Relaxed structures: In0.5Ga0.5P/In0.5Al0.0625Ga0.4375As0.3125P0.6875 on GaAs(001)

Each layer is strained to the substrate's lattice, and an alloy is one quasirandom cell.

Bulk In0.5Al0.0625Ga0.4375As0.3125P0.6875, strained in its (001) plane (1 Al, 5 As, 7 Ga, 8 In and 11 P atoms), relaxed in r2SCAN+rVV10:
32
Lattice="7.9917 0 0 0 7.9917 0 0 0 11.5845" pbc="T T T"
Ga 4.009 4.039 0.745
Ga 7.977 4.041 0.733
In 0.076 7.957 0.731
Al 3.922 7.957 0.739
P 5.994 4.117 2.043
As 5.891 7.866 2.144
As 1.998 4.008 2.151
P 2.11 7.974 2.257
Ga 2.042 1.984 3.537
In 5.962 2.071 3.518
Ga 5.967 5.909 3.582
Ga 2.029 5.997 3.598
P 7.987 5.973 4.849
As 0.103 1.998 4.967
P 4.001 5.882 4.961
As 3.9 2.106 5.085
In 0.037 4.067 6.509
Ga 3.957 4.083 6.503
In 4.003 7.912 6.478
In 7.983 7.904 6.472
P 5.883 4.017 7.865
P 2.108 4.122 7.981
P 5.995 7.986 7.994
As 1.995 7.878 8.113
In 5.949 2.04 9.454
In 2.032 2.09 9.494
Ga 2.035 5.904 9.513
In 5.957 5.964 9.474
P 0.097 5.877 10.852
P 7.976 2.118 10.965
P 3.894 5.986 10.966
P 4 2.007 11.081

A superlattice of the two layers (2 Al, 9 As, 24 Ga, 22 In and 39 P atoms), relaxed in r2SCAN:
96
Lattice="7.9917 0 0 0 7.9917 0 0 0 34.3739" pbc="T T T"
Ga 0.007 4.075 0.583
Ga 3.99 4.068 0.614
Ga 4.011 7.897 0.616
In 7.972 7.91 0.64
P 1.993 4.04 1.898
P 5.997 4.096 1.932
P 2.114 7.955 2.003
P 5.874 7.878 2.072
In 2.042 2.036 3.442
In 5.958 2.034 3.44
Ga 5.951 5.943 3.438
In 2.03 5.96 3.522
P 7.859 5.987 4.829
P 0.003 1.99 4.92
P 4.002 2.108 5.044
P 4.122 5.88 4.95
Ga 4.04 4.026 6.419
In 7.951 4.02 6.41
In 4.036 7.961 6.414
In 7.94 7.953 6.412
P 2.105 4.099 7.779
P 5.887 3.993 7.902
P 1.992 7.88 7.892
P 5.988 0.006 8.016
Ga 2.034 5.953 9.243
In 2.029 2.029 9.256
Ga 5.952 2.032 9.277
Ga 5.959 5.963 9.26
P 7.991 5.883 10.517
P 7.879 2.112 10.624
P 3.998 5.993 10.628
P 4.1 1.989 10.736
Ga 4.028 4.024 11.984
Ga 7.941 4.033 11.989
Ga 4.032 7.954 12.021
In 7.957 7.961 11.979
P 2 3.988 13.221
P 2.089 0.017 13.35
P 5.97 4.102 13.377
P 5.904 7.882 13.47
In 2.031 2.052 14.846
In 2.021 5.95 14.795
In 5.955 2.02 14.854
Ga 5.949 5.966 14.858
P 7.908 5.913 16.201
P 7.99 2.095 16.343
P 4.057 5.985 16.311
P 3.991 2.009 16.455
Ga 4.037 4.045 17.692
Ga 7.944 4.051 17.658
In 0.038 7.953 17.713
Al 3.958 7.951 17.69
P 5.997 4.101 19.023
As 1.992 4.036 19.067
As 5.879 7.883 19.153
P 2.115 7.956 19.186
Ga 2.044 1.992 20.457
In 5.965 2.08 20.524
Ga 5.968 5.904 20.556
Ga 2.031 5.997 20.558
P 0 5.975 21.822
As 0.128 2.002 21.933
P 3.999 5.881 21.934
As 3.879 2.114 22.051
In 0 7.909 23.446
In 0.045 4.068 23.486
Ga 3.954 4.086 23.483
In 4 7.919 23.45
P 5.885 4.016 24.845
P 2.111 4.122 24.968
P 5.998 7.99 24.968
As 1.998 7.878 25.097
In 5.951 2.04 26.443
In 2.037 2.09 26.483
Ga 2.039 5.905 26.502
In 5.959 5.967 26.458
P 0.103 5.872 27.843
P 7.98 2.129 27.956
P 3.895 5.993 27.96
P 4.003 2.004 28.078
Ga 4.012 4.041 29.322
Ga 7.986 4.045 29.329
In 0.088 7.96 29.29
Al 3.917 7.957 29.335
P 5.988 4.127 30.629
As 5.913 7.853 30.706
As 2.02 4.001 30.755
P 2.092 7.98 30.853
In 5.972 2.057 32.066
Ga 2.045 1.98 32.166
Ga 5.973 5.921 32.177
Ga 2.033 5.999 32.196
P 0 5.908 33.465
As 0.069 2.075 33.576
P 4.007 5.972 33.565
As 3.953 1.993 33.68
